Relaxed structures: R-3m KNdTe2(10-14) on F-43m BP(110)

1 cell of KNdTe2(10-14) on 3 of BP(110), with [1-210] along [001]; the film is strained by −1.0% and −1.5% in the plane and +0.7% along its normal. The learned potential PET-MAD placed the film on the substrate, for up to three pairs of terminations. DFT then relaxed up to 6 Å on each side of the interface, with the rest of the substrate held and the rest of the film rigid, and the same atoms of each slab alone.

The interface (42 B, 7 K, 7 Nd, 42 P and 14 Te atoms), relaxed in r2SCAN+rVV10:
112
Lattice="0 4.527 0 -9.6031 0 0 0 0 57.6" pbc="T T F"
P -6.402 1.087 6.625
P -3.201 1.087 6.625
P 0.001 1.087 6.625
B -8.002 2.029 7.095
B -4.801 2.029 7.095
B -1.599 2.029 7.095
B -6.402 0.004 8.343
B -3.201 0.004 8.343
B 0 0.004 8.343
P -8.002 3.427 8.366
P -4.801 3.427 8.366
P -1.6 3.427 8.366
P -6.401 1.128 9.963
P -3.2 1.128 9.963
P 0.001 1.128 9.963
B -8.002 2.262 9.976
B -4.801 2.262 9.976
B -1.599 2.262 9.976
B -6.402 0 11.57
B -3.201 0 11.57
B 0 0 11.57
P -8.003 3.395 11.57
P -4.802 3.395 11.57
P -1.601 3.395 11.57
P -6.402 1.132 13.17
P -3.201 1.132 13.17
P 0 1.132 13.17
B -8.003 2.264 13.17
B -4.802 2.264 13.17
B -1.601 2.264 13.17
B -6.402 0 14.771
B -3.201 0 14.771
B 0 0 14.771
P -8.003 3.395 14.771
P -4.802 3.395 14.771
P -1.601 3.395 14.771
P -6.402 1.132 16.371
P -3.201 1.132 16.371
P 0 1.132 16.371
B -8.003 2.264 16.371
B -4.802 2.264 16.371
B -1.601 2.264 16.371
B -6.402 0 17.972
B -3.201 0 17.972
B 0 0 17.972
P -8.003 3.395 17.972
P -4.802 3.395 17.972
P -1.601 3.395 17.972
P -6.402 1.132 19.572
P -3.201 1.132 19.572
P 0 1.132 19.572
B -8.003 2.264 19.572
B -4.802 2.264 19.572
B -1.601 2.264 19.572
B -6.402 0 21.173
B -3.201 0 21.173
B 0 0 21.173
P -8.003 3.395 21.173
P -4.802 3.395 21.173
P -1.601 3.395 21.173
P -6.403 1.138 22.767
P -3.201 1.13 22.792
P -0.009 1.136 22.776
B -8.009 2.263 22.769
B -4.797 2.267 22.772
B -1.607 2.271 22.782
B -6.406 4.512 24.347
B -3.202 0.008 24.414
P -8.015 3.398 24.368
P -4.797 3.396 24.374
P -1.611 3.392 24.401
B -0.013 4.523 24.372
P -6.412 1.173 25.933
B -4.81 2.248 25.949
P -0.009 1.158 25.992
B -8.009 2.257 25.952
B -1.609 2.268 26.014
P -3.209 1.135 26.057
B -6.422 4.309 27.182
B -0.015 4.288 27.281
P -4.832 3.363 27.578
B -3.236 4.486 27.618
P -7.982 3.331 27.659
P -1.615 3.365 27.695
Te -3.611 0.691 29.866
Nd -6.007 2.901 30.194
Te -8.099 0.65 30.711
K -1.044 2.883 30.704
Te -5.538 2.913 33.437
Nd -7.736 0.651 33.811
K -2.983 0.651 33.775
Te -0.372 2.917 34.023
Te -7.658 0.631 36.997
K -5.101 2.938 37.16
Nd -0.297 2.932 37.157
Te -2.539 0.712 37.322
Te -0.212 2.895 40.351
K -7.258 0.674 40.514
Nd -2.454 0.668 40.512
Te -4.697 2.976 40.677
Te -2.369 0.631 43.706
K -9.416 2.938 43.869
Nd -4.611 2.932 43.867
Te -6.854 0.712 44.032
Te -4.625 2.955 47.134
Nd -6.85 0.689 47.279
K -2.078 0.688 47.29
Te -9.12 2.953 47.314
Te -6.955 0.692 50.525
Nd -9.231 2.954 50.452
K -4.316 2.956 50.681
Te -1.724 0.689 50.876

The strained slab of R-3m KNdTe2(10-14) alone (7 K, 7 Nd and 14 Te atoms), relaxed in r2SCAN+rVV10:
28
Lattice="0 4.527 0 -9.6031 0 0 0 0 34.56" pbc="T T F"
Te -3.468 0.693 7.014
K -0.825 2.957 7.103
Te -7.766 0.693 7.363
Nd -5.533 2.957 7.49
K -3.037 0.692 10.535
Te -5.648 2.954 10.543
Nd -7.896 0.69 10.555
Te -0.475 2.954 10.705
Te -7.841 0.663 13.757
K -5.285 2.97 13.92
Nd -0.48 2.964 13.918
Te -2.723 0.744 14.083
Te -0.395 2.927 17.112
K -7.442 0.706 17.275
Nd -2.638 0.7 17.273
Te -4.88 3.008 17.437
Te -2.553 0.663 20.467
K -9.599 2.97 20.63
Nd -4.795 2.964 20.627
Te -7.037 0.744 20.792
Te -4.809 2.987 23.894
Nd -7.033 0.721 24.039
K -2.262 0.72 24.05
Te -9.303 2.985 24.074
Nd -9.414 2.986 27.213
Te -7.138 0.724 27.285
K -4.499 2.987 27.441
Te -1.908 0.721 27.637
